Relaxed point defects in SrCaSeS (R3m)

Each is one defect in a periodic cell, named by the atoms that it adds and removes. Nearby atoms may have rearranged, and its site needn't be the most stable one. Unless it was free, the lattice is the bulk crystal's, which may come from another functional.

One S vacancy (Ca12S11Se12Sr12, charge +2), loosely relaxed in r2SCAN+rVV10:
47
Lattice="-8.4249 2.4321 -6.8918 -2.1062 -8.5123 -6.8918 -10.5312 1.216 6.8918" pbc="T T T"
Sr -10.528 -6.073 -13.753
Ca -10.529 -3.41 -10.324
S -6.368 -6.09 -8.6
S -12.604 -2.458 -8.62
S -8.463 -2.462 -8.6
Sr -16.88 -4.85 -6.891
Sr -10.526 -1.202 -6.868
Sr -12.776 -4.775 -6.766
Sr -8.287 -4.78 -6.742
Se -8.444 -7.286 -5.037
Se -10.537 -3.661 -5.037
Se -14.804 -3.632 -4.971
Se -6.262 -3.61 -4.959
Se -12.717 -0.041 -5.041
Se -4.172 -7.309 -4.919
Se -19.001 -3.669 -4.913
Se -8.422 0.051 -4.919
Ca -10.733 1.107 -3.448
Ca -6.117 1.106 -3.431
Ca -14.716 -6.083 -3.302
Ca -10.536 -6.077 -3.32
Ca -6.309 -6.076 -3.306
Ca -16.878 -2.442 -3.27
Ca -12.667 -2.448 -3.299
Ca -8.421 -2.416 -3.306
Ca -4.176 -2.407 -3.292
Ca -14.776 1.206 -3.3
S -10.498 -1.181 -1.755
S -12.595 2.453 -1.755
S -12.641 -4.863 -1.735
S -8.437 -4.865 -1.749
S -14.754 -1.216 -1.728
S -6.329 -1.166 -1.728
S -2.095 -1.201 -1.727
S -16.855 2.437 -1.735
Sr -10.54 -3.673 0.001
Sr -6.35 -3.661 -0.022
Sr -14.725 -3.644 0.009
Sr -16.843 0.024 0.01
Sr -12.613 0.021 -0.045
Sr -4.204 0.007 0.025
Sr -8.421 -0.155 0.124
Se -12.619 -2.349 1.845
Se -14.668 1.199 1.846
Se -10.499 1.239 1.834
Se -8.447 -2.483 1.923
Ca -10.527 -1.181 3.592

One S vacancy (Ca12S11Se12Sr12, charge +1, atomic moments summing to 0.2 μB), loosely relaxed in r2SCAN+rVV10:
47
Lattice="-8.4249 2.4321 -6.8918 -2.1062 -8.5123 -6.8918 -10.5312 1.216 6.8918" pbc="T T T"
Sr -10.529 -6.074 -13.757
Ca -10.533 -3.523 -10.255
S -6.339 -6.083 -8.616
S -12.622 -2.436 -8.619
S -8.442 -2.441 -8.617
Sr -16.862 -4.851 -6.883
Sr -4.205 -4.861 -6.88
Sr -10.523 -1.204 -6.87
Sr -6.318 -1.202 -6.88
Sr -12.679 -4.833 -6.842
Sr -8.383 -4.835 -6.83
Se -8.43 -7.29 -5.01
Se -4.191 -7.301 -4.952
Se -14.759 -3.647 -4.997
Se -10.533 -3.648 -5.01
Se -6.307 -3.635 -4.991
Se -12.67 -0.013 -5.01
Se -8.423 0.029 -4.952
Se -18.978 -3.654 -4.948
Ca -10.634 1.162 -3.373
Ca -6.217 1.161 -3.363
Ca -14.724 -6.079 -3.305
Ca -10.537 -6.078 -3.315
Ca -6.316 -6.074 -3.306
Ca -16.853 -2.428 -3.298
Ca -12.657 -2.444 -3.303
Ca -8.423 -2.423 -3.306
Ca -4.201 -2.42 -3.303
Ca -14.768 1.214 -3.304
S -12.637 -4.861 -1.727
S -8.433 -4.863 -1.741
S -14.748 -1.213 -1.727
S -10.52 -1.199 -1.744
S -6.319 -1.191 -1.728
S -2.102 -1.207 -1.729
S -16.852 2.44 -1.728
S -12.622 2.442 -1.745
Sr -10.531 -3.657 0.008
Sr -6.337 -3.652 -0.001
Sr -12.628 0.011 -0.008
Sr -4.204 0.009 0.022
Sr -8.423 -0.044 0.05
Se -12.629 -2.399 1.878
Se -8.437 -2.437 1.895
Se -14.715 1.216 1.878
Se -10.52 1.227 1.868
Ca -10.526 -1.191 3.587

One Se vacancy (Ca12S12Se11Sr12, charge +2), loosely relaxed in r2SCAN+rVV10:
47
Lattice="-8.4249 2.4321 -6.8918 -2.1062 -8.5123 -6.8918 -10.5312 1.216 6.8918" pbc="T T T"
Ca -10.694 -3.557 -10.064
S -10.496 -6.058 -8.675
S -6.361 -6.064 -8.678
S -8.432 -2.478 -8.676
S -12.681 -2.423 -8.585
Sr -16.746 -4.933 -7
Sr -8.43 -4.868 -6.869
Sr -4.213 -4.872 -6.869
Sr -10.535 -1.218 -6.851
Sr -6.326 -1.213 -6.868
Sr -12.632 -4.876 -6.844
Sr -14.762 -1.228 -6.843
Se -8.422 -7.304 -4.99
Se -4.129 -7.293 -5.011
Se -14.83 -3.66 -4.985
Se -10.536 -3.641 -4.99
Se -6.32 -3.649 -5.001
Se -12.635 0.001 -4.998
Se -8.379 0.071 -5.011
Ca -14.77 -6.079 -3.325
Ca -10.533 -6.082 -3.313
Ca -6.323 -6.074 -3.33
Ca -12.635 -2.419 -3.332
Ca -8.421 -2.437 -3.33
Ca -4.235 -2.446 -3.318
Ca -14.731 1.212 -3.331
Ca -10.514 1.225 -3.327
Ca -16.695 -2.342 -3.163
Ca -6.324 1.029 -3.169
S -10.521 -1.183 -1.753
S -2.15 -1.24 -1.761
S -12.603 2.424 -1.754
S -12.626 -4.872 -1.705
S -8.455 -4.88 -1.696
S -6.331 -1.261 -1.693
S -14.702 -1.192 -1.697
S -16.85 2.446 -1.705
Sr -10.539 -3.525 -0.108
Sr -0.112 -0.065 -0.127
Sr -12.625 0.008 0.042
Sr -8.431 0.011 0.046
Sr -4.218 -0.003 0.041
Se -12.614 -2.497 1.891
Se -8.478 -2.501 1.907
Se -10.538 1.21 1.915
Se -14.789 1.269 1.893
Ca -10.544 -1.242 3.57

One Sr vacancy (Ca12S12Se12Sr11, charge -2), relaxed in r2SCAN+rVV10:
47
Lattice="-8.4249 2.4321 -6.8918 -2.1062 -8.5123 -6.8918 -10.5312 1.216 6.8918" pbc="T T T"
Ca -10.529 -3.682 -10.239
S -10.526 -6.081 -8.6
S -6.304 -6.088 -8.609
S -12.63 -2.43 -8.6
S -8.421 -2.422 -8.609
Sr -16.951 -4.871 -6.865
Sr -12.638 -4.855 -6.874
Sr -8.413 -4.861 -6.875
Sr -4.155 -4.942 -6.869
Sr -14.742 -1.219 -6.874
Sr -10.478 -1.133 -6.874
Sr -6.353 -1.134 -6.869
Se -8.417 -7.294 -5.018
Se -14.753 -3.662 -5.016
Se -10.522 -3.647 -5.018
Se -6.307 -3.646 -5.012
Se -12.635 -0.004 -4.996
Se -4.232 -7.285 -4.942
Se -18.927 -3.635 -4.932
Se -8.421 -0.029 -4.941
Ca -10.569 -6.105 -3.262
Ca -6.305 -6.095 -3.314
Ca -16.852 -2.438 -3.311
Ca -12.635 -2.442 -3.312
Ca -8.427 -2.42 -3.314
Ca -4.211 -2.436 -3.307
Ca -14.747 1.217 -3.313
Ca -10.498 1.232 -3.34
Ca -6.343 1.231 -3.348
Ca -14.696 -6.107 -3.246
S -12.632 -4.781 -1.814
S -2.18 -1.261 -1.81
S -16.772 2.389 -1.815
S -8.425 -4.869 -1.731
S -14.751 -1.224 -1.718
S -10.534 -1.223 -1.705
S -6.309 -1.216 -1.71
S -12.641 2.427 -1.704
Sr -10.585 -3.739 0.026
Sr -12.649 -0.01 0.014
Sr -8.413 -0.012 0.017
Sr -4.111 -0.001 0.018
Se -12.626 -2.434 1.898
Se -8.439 -2.44 1.877
Se -14.735 1.22 1.9
Se -10.531 1.211 1.881
Ca -10.528 -1.168 3.646

One Ca vacancy (Ca11S12Se12Sr12, charge -1, atomic moments summing to 0.6 μB), relaxed in r2SCAN+rVV10:
47
Lattice="-8.4249 2.4321 -6.8918 -2.1062 -8.5123 -6.8918 -10.5312 1.216 6.8918" pbc="T T T"
Ca -10.522 -3.645 -10.202
S -10.53 -6.082 -8.624
S -6.342 -6.071 -8.62
S -8.427 -2.461 -8.619
S -12.609 -2.427 -8.637
Sr -16.9 -4.837 -6.973
Sr -12.625 -4.855 -6.856
Sr -4.234 -4.855 -6.861
Sr -14.703 -1.195 -6.865
Sr -10.527 -1.206 -6.883
Sr -6.319 -1.244 -6.861
Sr -8.457 -4.887 -6.821
Se -8.393 -7.327 -5.012
Se -4.205 -7.298 -4.993
Se -18.963 -3.656 -5.007
Se -14.765 -3.653 -5.015
Se -6.323 -3.654 -4.974
Se -10.542 -3.611 -5.009
Se -12.62 0.006 -4.972
Se -8.421 0.001 -4.993
Ca -6.365 -6.072 -3.282
Ca -14.709 -6.044 -3.301
Ca -12.634 -2.482 -3.306
Ca -8.438 -2.481 -3.281
Ca -16.859 -2.441 -3.316
Ca -4.198 -2.427 -3.311
Ca -14.783 1.243 -3.309
Ca -10.522 1.217 -3.308
Ca -6.309 1.216 -3.31
S -12.759 -4.801 -1.682
S -8.297 -4.794 -1.665
S -14.758 -1.226 -1.746
S -10.524 -1.213 -1.729
S -6.298 -1.199 -1.745
S -2.093 -1.212 -1.75
S -16.853 2.291 -1.681
S -12.629 2.432 -1.731
Sr -12.586 -7.269 -0.077
Sr -10.53 -3.709 -0.08
Sr -12.66 -0.015 -0.024
Sr -8.406 0.004 0.039
Sr -4.2 -0.005 0.01
Se -8.437 -2.452 1.877
Se -12.616 -2.423 1.89
Se -14.723 1.225 1.89
Se -10.559 1.198 1.877
Ca -10.478 -1.209 3.591

One interstitial Sr atom (Ca12S12Se12Sr13, charge +2), relaxed in r2SCAN+rVV10:
49
Lattice="-8.4249 2.4321 -6.8918 -2.1062 -8.5123 -6.8918 -10.5312 1.216 6.8918" pbc="T T T"
Sr -10.478 -6.051 -13.713
Ca -10.531 -3.72 -10.19
S -10.56 -6.097 -8.626
S -6.358 -6.05 -8.6
S -12.648 -2.469 -8.617
S -8.417 -2.481 -8.602
Sr -8.486 -4.9 -6.871
Sr -4.25 -4.86 -6.857
Sr -16.824 -4.81 -6.9
Sr -12.64 -4.85 -6.905
Sr -6.334 -1.252 -6.857
Sr -14.729 -1.211 -6.866
Sr -10.524 -1.255 -6.834
Se -8.452 -7.303 -4.998
Se -4.213 -7.276 -5.01
Se -10.551 -3.668 -5
Se -6.397 -3.696 -5.031
Se -18.926 -3.634 -4.993
Se -14.735 -3.598 -5.026
Se -12.627 0.005 -5
Se -8.408 -0.011 -5.01
Ca -12.607 -2.42 -3.361
Ca -14.716 1.236 -3.361
Ca -10.494 1.238 -3.385
Ca -6.343 -6.122 -3.335
Ca -10.466 -6.043 -3.278
Ca -16.868 -2.448 -3.318
Ca -8.474 -2.434 -3.338
Ca -6.382 1.251 -3.297
Ca -4.612 -2.658 -3.189
Ca -14.73 -5.639 -3.147
S -14.781 -1.238 -1.778
S -10.506 -1.222 -1.779
S -12.629 2.455 -1.778
S -12.6 -4.808 -1.697
S -8.391 -4.847 -1.745
S -6.359 -1.209 -1.723
S -16.782 2.434 -1.698
S -2.092 -1.202 -1.508
Sr -12.644 -0.005 -0.378
Sr -10.467 -3.657 -0.01
Sr -8.413 -0.011 -0.012
Sr -4.246 0.025 0.061
Se -12.621 -2.587 1.853
Se -8.371 -2.455 1.864
Se -14.868 1.298 1.858
Se -10.395 1.294 1.871
Sr -12.631 -0.003 2.752
Ca -10.133 -1.431 3.739

S in place of one Sr atom (Ca12S13Se12Sr11, charge -2), loosely relaxed in r2SCAN+rVV10:
48
Lattice="-8.4249 2.4321 -6.8918 -2.1062 -8.5123 -6.8918 -10.5312 1.216 6.8918" pbc="T T T"
Ca -10.527 -3.718 -10.216
S -10.532 -6.121 -8.567
S -6.312 -6.083 -8.596
S -12.636 -2.475 -8.574
S -8.408 -2.448 -8.585
Sr -8.428 -4.887 -6.873
Sr -14.754 -1.251 -6.868
Sr -10.476 -1.176 -6.868
Sr -16.941 -4.914 -6.818
Sr -12.645 -4.893 -6.838
Sr -4.277 -4.868 -6.772
Sr -6.361 -1.133 -6.833
Se -8.342 -7.367 -5.069
Se -14.747 -3.68 -4.981
Se -10.53 -3.672 -5
Se -6.375 -3.658 -4.955
Se -12.632 0.036 -5.033
Se -18.892 -3.684 -4.863
Se -8.435 -0.052 -4.912
Se -4.275 -7.307 -4.836
Ca -10.374 -6.261 -3.373
Ca -12.654 -2.275 -3.385
Ca -6.317 -6.125 -3.258
Ca -16.847 -2.462 -3.291
Ca -4.235 -2.485 -3.292
Ca -8.465 -2.447 -3.271
Ca -14.743 1.176 -3.309
Ca -10.499 1.212 -3.303
Ca -6.336 1.191 -3.31
Ca -14.636 -6.155 -3.143
S -12.321 -4.726 -2.269
S -2.196 -1.384 -1.837
S -16.742 2.347 -1.814
S -8.424 -4.924 -1.702
S -14.737 -1.245 -1.699
S -10.563 -1.246 -1.686
S -6.305 -1.25 -1.689
S -12.651 2.386 -1.674
S -13.092 -5.767 -0.602
Sr -10.673 -3.86 0.031
Sr -8.415 -0.072 0.021
Sr -4.02 0.002 -0.019
Sr -12.644 -0.031 0.064
Se -12.635 -2.468 1.911
Se -8.457 -2.495 1.871
Se -14.725 1.187 1.946
Se -10.507 1.157 1.898
Ca -10.52 -1.22 3.644

S in place of one Sr atom (Ca12S13Se12Sr11, charge -4), loosely relaxed in r2SCAN+rVV10:
48
Lattice="-8.4249 2.4321 -6.8918 -2.1062 -8.5123 -6.8918 -10.5312 1.216 6.8918" pbc="T T T"
Ca -10.536 -3.657 -10.208
S -6.307 -6.044 -8.59
S -8.442 -2.505 -8.645
S -12.656 -2.42 -8.591
S -10.538 -6.051 -8.538
S -8.412 1.089 -7.372
Sr -16.947 -4.863 -6.851
Sr -8.438 -4.825 -6.878
Sr -10.312 -0.906 -6.905
Sr -6.517 -0.905 -6.899
Sr -4.174 -4.915 -6.846
Sr -12.625 -4.806 -6.836
Sr -14.718 -1.214 -6.825
Se -8.384 -7.268 -5.083
Se -6.397 -3.652 -5.039
Se -14.752 -3.64 -4.983
Se -10.522 -3.608 -4.993
Se -12.54 -0.02 -5.011
Se -4.242 -7.269 -4.905
Se -18.925 -3.635 -4.891
Se -8.424 -0.18 -4.488
Ca -4.398 -2.484 -3.389
Ca -14.587 1.158 -3.397
Ca -10.542 -6.087 -3.259
Ca -6.32 -6.1 -3.295
Ca -16.867 -2.398 -3.275
Ca -12.628 -2.428 -3.273
Ca -10.481 1.243 -3.264
Ca -6.342 1.223 -3.274
Ca -14.743 -6.089 -3.235
Ca -8.459 -2.53 -3.169
S -2.614 -1.184 -2.058
S -16.33 2.49 -2.06
S -12.639 -4.752 -1.791
S -8.418 -4.878 -1.654
S -14.748 -1.208 -1.702
S -12.563 2.428 -1.668
S -10.605 -1.25 -1.595
S -6.345 -1.252 -1.604
Sr -4.102 0.016 0.012
Sr -10.611 -3.735 0.1
Sr -12.689 0.004 0.079
Sr -8.443 -0.014 0.052
Se -12.658 -2.423 1.935
Se -8.434 -2.432 1.905
Se -14.81 1.259 1.859
Se -10.545 1.252 1.91
Ca -10.532 -0.98 3.903

S in place of one Sr atom (Ca12S13Se12Sr11, charge +1, atomic moments summing to 0.6 μB), relaxed in r2SCAN+rVV10:
48
Lattice="-8.4249 2.4321 -6.8918 -2.1062 -8.5123 -6.8918 -10.5312 1.216 6.8918" pbc="T T T"
S -10.536 -6.091 -12.616
Ca -10.533 -3.586 -10.103
S -10.535 -6.092 -8.65
S -6.318 -6.073 -8.631
S -12.679 -2.466 -8.641
S -8.41 -2.45 -8.63
Sr -10.56 -1.18 -6.966
Sr -16.887 -4.932 -6.935
Sr -8.419 -4.87 -6.87
Sr -12.644 -4.863 -6.844
Sr -14.764 -1.238 -6.84
Se -4.083 -7.405 -5.059
Se -8.446 0.149 -5.06
Se -8.355 -7.305 -5.027
Se -19.079 -3.728 -5.039
Se -14.819 -3.679 -5.011
Se -6.314 -3.657 -5.016
Se -10.496 -3.597 -5.026
Se -12.614 0.005 -5.012
Ca -14.693 -6.122 -3.256
Ca -10.59 -6.124 -3.256
Ca -12.637 -2.458 -3.342
Ca -4.213 -2.441 -3.339
Ca -14.759 1.217 -3.342
Ca -6.408 -6.048 -3.245
Ca -8.432 -2.54 -3.245
Ca -16.766 -2.393 -3.244
Ca -10.598 1.165 -3.204
Ca -6.259 1.17 -3.212
S -12.639 -4.799 -1.795
S -2.182 -1.269 -1.801
S -16.787 2.385 -1.794
S -8.446 -4.886 -1.712
S -14.719 -1.211 -1.737
S -10.513 -1.221 -1.739
S -6.361 -1.248 -1.749
S -12.623 2.435 -1.74
Sr -14.688 -3.658 -0.06
Sr -4.188 -0.057 -0.075
Sr -16.822 0.038 -0.06
Sr -10.6 -3.661 -0.043
Sr -12.638 -0.01 0.045
Sr -8.419 -0.021 0.048
Se -12.643 -2.479 1.893
Se -8.48 -2.496 1.88
Se -14.778 1.221 1.893
Se -10.524 1.209 1.878
Ca -10.533 -1.168 3.636

S in place of one Sr atom (Ca12S13Se12Sr11, charge -1, atomic moments summing to 0.6 μB), loosely relaxed in r2SCAN+rVV10:
48
Lattice="-8.4249 2.4321 -6.8918 -2.1062 -8.5123 -6.8918 -10.5312 1.216 6.8918" pbc="T T T"
Ca -10.475 -3.687 -10.202
S -10.529 -6.11 -8.587
S -6.285 -6.098 -8.591
S -12.635 -2.483 -8.604
S -8.405 -2.449 -8.588
Sr -12.642 -4.889 -6.851
Sr -8.429 -4.883 -6.876
Sr -14.743 -1.249 -6.869
Sr -10.478 -1.182 -6.875
Sr -6.369 -1.129 -6.854
Sr -16.921 -4.901 -6.834
Sr -4.266 -4.829 -6.823
Se -8.351 -7.338 -5.053
Se -14.729 -3.682 -4.977
Se -10.55 -3.684 -4.956
Se -6.356 -3.661 -4.989
Se -12.622 0.021 -5.02
Se -4.213 -7.287 -4.926
Se -18.864 -3.68 -4.86
Se -8.434 -0.043 -4.936
Ca -12.652 -2.302 -3.367
Ca -10.418 -6.219 -3.35
Ca -6.333 -6.085 -3.273
Ca -16.824 -2.456 -3.287
Ca -4.238 -2.491 -3.312
Ca -8.446 -2.435 -3.286
Ca -14.739 1.203 -3.32
Ca -10.475 1.174 -3.308
Ca -6.34 1.188 -3.321
Ca -14.732 -6.195 -3.23
S -12.542 -4.774 -2.009
S -2.21 -1.381 -1.85
S -16.754 2.379 -1.811
S -8.436 -4.908 -1.715
S -10.552 -1.264 -1.69
S -6.31 -1.251 -1.701
S -14.728 -1.222 -1.709
S -12.617 2.41 -1.731
S -13.064 -6 -0.394
Sr -8.41 -0.055 0.022
Sr -12.629 -0.019 0.043
Sr -4.075 -0.031 -0.038
Sr -10.592 -3.811 0.081
Se -12.636 -2.472 1.884
Se -8.438 -2.478 1.88
Se -14.737 1.181 1.911
Se -10.509 1.179 1.91
Ca -10.522 -1.214 3.643

S in place of one Sr atom (Ca12S13Se12Sr11, charge -3, atomic moments summing to 0.6 μB), relaxed in r2SCAN+rVV10:
48
Lattice="-8.4249 2.4321 -6.8918 -2.1062 -8.5123 -6.8918 -10.5312 1.216 6.8918" pbc="T T T"
Ca -10.55 -3.669 -10.2
S -6.323 -6.056 -8.586
S -8.439 -2.48 -8.626
S -12.643 -2.413 -8.579
S -10.548 -6.064 -8.54
Sr -8.439 -4.833 -6.864
Sr -6.446 -1.019 -6.868
Sr -10.305 -0.931 -6.905
Sr -16.968 -4.861 -6.83
Sr -4.181 -4.931 -6.838
Sr -12.645 -4.811 -6.838
Sr -14.734 -1.216 -6.837
Se -8.416 -7.268 -5.033
Se -14.77 -3.647 -4.981
Se -10.53 -3.6 -5.006
Se -6.377 -3.646 -5.016
Se -12.558 -0.019 -5.019
Se -4.25 -7.289 -4.915
Se -18.937 -3.625 -4.884
Se -8.46 -0.138 -4.624
Ca -14.608 1.143 -3.385
Ca -10.572 -6.058 -3.259
Ca -6.318 -6.094 -3.287
Ca -4.355 -2.463 -3.341
Ca -16.869 -2.413 -3.274
Ca -12.639 -2.425 -3.282
Ca -10.507 1.242 -3.262
Ca -6.368 1.234 -3.29
Ca -14.735 -6.093 -3.212
Ca -8.467 -2.492 -3.196
S -16.419 2.459 -2.035
S -2.509 -1.217 -1.924
S -12.645 -4.743 -1.79
S -8.436 -4.876 -1.67
S -14.758 -1.209 -1.688
S -12.609 2.43 -1.669
S -10.596 -1.234 -1.617
S -6.366 -1.228 -1.634
S -18.599 2.443 -0.627
Sr -4.161 0.029 0.032
Sr -10.609 -3.729 0.088
Sr -12.682 0.007 0.076
Sr -8.453 -0.011 0.066
Se -12.658 -2.419 1.946
Se -8.443 -2.434 1.913
Se -14.794 1.247 1.898
Se -10.557 1.247 1.922
Ca -10.542 -1.061 3.796

S in place of one Ca atom (Ca11S13Se12Sr12, charge +2), relaxed in r2SCAN+rVV10:
48
Lattice="-8.4249 2.4321 -6.8918 -2.1062 -8.5123 -6.8918 -10.5312 1.216 6.8918" pbc="T T T"
Ca -10.53 -3.649 -10.227
S -10.532 -6.084 -8.591
S -6.345 -6.091 -8.595
S -8.446 -2.452 -8.594
S -12.593 -2.415 -8.6
Sr -12.687 -4.846 -6.964
Sr -16.884 -4.845 -6.931
Sr -8.386 -4.844 -6.947
Sr -14.741 -1.215 -6.858
Sr -10.524 -1.145 -6.928
Sr -4.216 -4.871 -6.833
Sr -6.321 -1.218 -6.836
Se -4.275 -7.303 -4.985
Se -18.969 -3.657 -4.999
Se -14.728 -3.665 -5.016
Se -6.344 -3.663 -4.981
Se -8.457 -0.057 -4.987
Se -12.642 -0.005 -4.988
Se -8.716 -7.127 -4.774
Se -10.527 -3.996 -4.772
S -10.52 -6.084 -3.752
Ca -16.864 -2.442 -3.339
Ca -4.186 -2.417 -3.35
Ca -10.535 1.211 -3.32
Ca -6.316 1.215 -3.336
Ca -14.773 -6.003 -3.245
Ca -6.281 -6.014 -3.233
Ca -12.724 -2.457 -3.242
Ca -8.349 -2.439 -3.23
Ca -14.805 1.148 -3.241
S -2.092 -1.21 -1.753
S -12.698 -4.839 -1.728
S -8.369 -4.838 -1.746
S -14.775 -1.238 -1.714
S -10.55 -1.215 -1.74
S -6.28 -1.188 -1.709
S -16.856 2.371 -1.732
S -12.643 2.413 -1.74
Sr -8.433 -0.059 -0.073
Sr -12.693 -0.033 -0.054
Sr -12.608 -7.279 -0.024
Sr -10.527 -3.692 -0.041
Sr -4.145 -0.032 -0.037
Se -12.579 -2.38 1.886
Se -8.429 -2.414 1.877
Se -14.667 1.237 1.885
Se -10.226 1.388 2.119
Ca -10.477 -1.283 3.645

S in place of one Ca atom (Ca11S13Se12Sr12, charge -4), relaxed in r2SCAN+rVV10:
48
Lattice="-8.4249 2.4321 -6.8918 -2.1062 -8.5123 -6.8918 -10.5312 1.216 6.8918" pbc="T T T"
Ca -10.511 -3.663 -10.222
S -10.562 -6.1 -8.607
S -6.418 -6.061 -8.622
S -8.457 -2.534 -8.617
S -12.529 -2.427 -8.633
Sr -17.006 -4.767 -7.161
Sr -10.467 -1.174 -6.896
Sr -12.634 -4.872 -6.814
Sr -8.509 -4.919 -6.79
Sr -4.341 -4.82 -6.804
Sr -6.341 -1.35 -6.805
Sr -14.567 -1.115 -6.793
Se -8.345 -7.368 -5.053
Se -14.811 -3.635 -5.088
Se -10.548 -3.547 -5.053
Se -4.153 -7.309 -5.014
Se -12.545 0.052 -4.959
Se -8.404 0.054 -5.014
Se -18.957 -3.653 -4.937
Se -6.368 -3.679 -4.944
Ca -14.763 -6.041 -3.381
Ca -6.323 -6.09 -3.295
Ca -12.675 -2.491 -3.332
Ca -16.867 -2.444 -3.322
Ca -8.431 -2.433 -3.294
Ca -4.205 -2.43 -3.324
Ca -14.811 1.209 -3.329
Ca -10.494 1.235 -3.316
Ca -6.32 1.237 -3.331
S -10.487 -6.057 -1.884
S -14.759 -1.229 -1.755
S -10.529 -1.199 -1.759
S -2.113 -1.221 -1.808
S -12.617 2.422 -1.759
S -13.182 -4.612 -1.745
S -7.858 -4.538 -1.717
S -6.257 -1.126 -1.741
S -16.902 1.831 -1.748
Sr -12.457 -7.197 -0.316
Sr -10.521 -3.837 -0.269
Sr -12.67 -0.019 -0.028
Sr -4.143 0.033 -0.005
Sr -8.427 0.004 0.076
Se -8.445 -2.498 1.806
Se -10.618 1.161 1.816
Se -12.643 -2.466 1.851
Se -14.773 1.225 1.853
Ca -10.505 -1.26 3.512

S in place of one Ca atom (Ca11S13Se12Sr12, charge +1, atomic moments summing to 0.6 μB), relaxed in r2SCAN+rVV10:
48
Lattice="-8.4249 2.4321 -6.8918 -2.1062 -8.5123 -6.8918 -10.5312 1.216 6.8918" pbc="T T T"
Ca -10.524 -3.642 -10.216
S -10.535 -6.084 -8.583
S -6.344 -6.083 -8.588
S -8.438 -2.458 -8.588
S -12.585 -2.414 -8.595
Sr -8.394 -4.851 -6.932
Sr -16.905 -4.843 -6.947
Sr -12.687 -4.847 -6.94
Sr -10.522 -1.161 -6.898
Sr -4.213 -4.863 -6.807
Sr -14.718 -1.204 -6.829
Sr -6.316 -1.219 -6.808
Se -4.262 -7.301 -4.959
Se -18.963 -3.655 -4.984
Se -14.736 -3.665 -5
Se -6.348 -3.666 -4.953
Se -12.637 -0.005 -4.955
Se -8.452 -0.047 -4.959
Se -8.515 -7.233 -4.897
Se -10.521 -3.774 -4.891
S -10.528 -6.078 -4.326
Ca -16.864 -2.443 -3.318
Ca -4.175 -2.414 -3.322
Ca -10.536 1.209 -3.306
Ca -6.308 1.215 -3.323
Ca -14.764 -5.997 -3.226
Ca -6.294 -6.009 -3.197
Ca -12.732 -2.471 -3.209
Ca -8.347 -2.448 -3.194
Ca -14.821 1.153 -3.21
S -12.754 -4.812 -1.676
S -8.305 -4.797 -1.668
S -14.777 -1.237 -1.698
S -10.548 -1.223 -1.729
S -6.274 -1.184 -1.703
S -2.091 -1.208 -1.729
S -16.861 2.303 -1.678
S -12.648 2.417 -1.73
Sr -10.538 -3.711 -0.054
Sr -12.591 -7.272 -0.035
Sr -8.431 -0.053 -0.047
Sr -12.683 -0.028 -0.022
Sr -4.159 -0.023 -0.004
Se -12.581 -2.388 1.911
Se -8.433 -2.42 1.892
Se -14.675 1.239 1.912
Se -10.462 1.255 1.974
Ca -10.469 -1.279 3.666

S in place of one Ca atom (Ca11S13Se12Sr12, charge -1, atomic moments summing to 0.6 μB), loosely relaxed in r2SCAN+rVV10:
48
Lattice="-8.4249 2.4321 -6.8918 -2.1062 -8.5123 -6.8918 -10.5312 1.216 6.8918" pbc="T T T"
Ca -10.541 -3.664 -10.2
S -10.552 -6.097 -8.634
S -6.348 -6.085 -8.648
S -8.442 -2.46 -8.648
S -12.677 -2.443 -8.645
Sr -16.918 -4.902 -6.91
Sr -4.279 -4.849 -6.877
Sr -6.334 -1.289 -6.879
Sr -10.525 -1.208 -6.918
Sr -12.619 -4.886 -6.823
Sr -8.482 -4.901 -6.829
Sr -14.675 -1.179 -6.811
Se -10.533 -3.568 -5.055
Se -8.357 -7.342 -5.049
Se -4.157 -7.332 -5.047
Se -18.967 -3.658 -4.981
Se -14.788 -3.654 -5.043
Se -6.346 -3.668 -4.984
Se -12.615 0.01 -4.996
Se -8.425 0.055 -5.045
Ca -6.264 -6.179 -3.416
Ca -14.731 -6.098 -3.366
Ca -12.624 -2.473 -3.352
Ca -8.478 -2.348 -3.412
Ca -16.867 -2.446 -3.317
Ca -4.234 -2.445 -3.325
Ca -14.768 1.241 -3.348
Ca -10.527 1.213 -3.316
Ca -6.333 1.209 -3.31
S -10.049 -5.748 -2.096
S -8.236 -4.773 -1.804
S -14.759 -1.233 -1.768
S -6.345 -1.247 -1.752
S -2.107 -1.219 -1.774
S -12.826 -4.784 -1.712
S -10.53 -1.24 -1.747
S -16.869 2.218 -1.708
S -12.652 2.438 -1.749
Sr -12.566 -7.264 -0.107
Sr -10.596 -3.678 0.004
Sr -12.662 -0.015 -0.012
Sr -4.199 -0.001 -0.025
Sr -8.432 0.023 0.071
Se -10.6 1.175 1.84
Se -12.672 -2.458 1.885
Se -8.445 -2.471 1.853
Se -14.781 1.2 1.88
Ca -10.534 -1.196 3.529
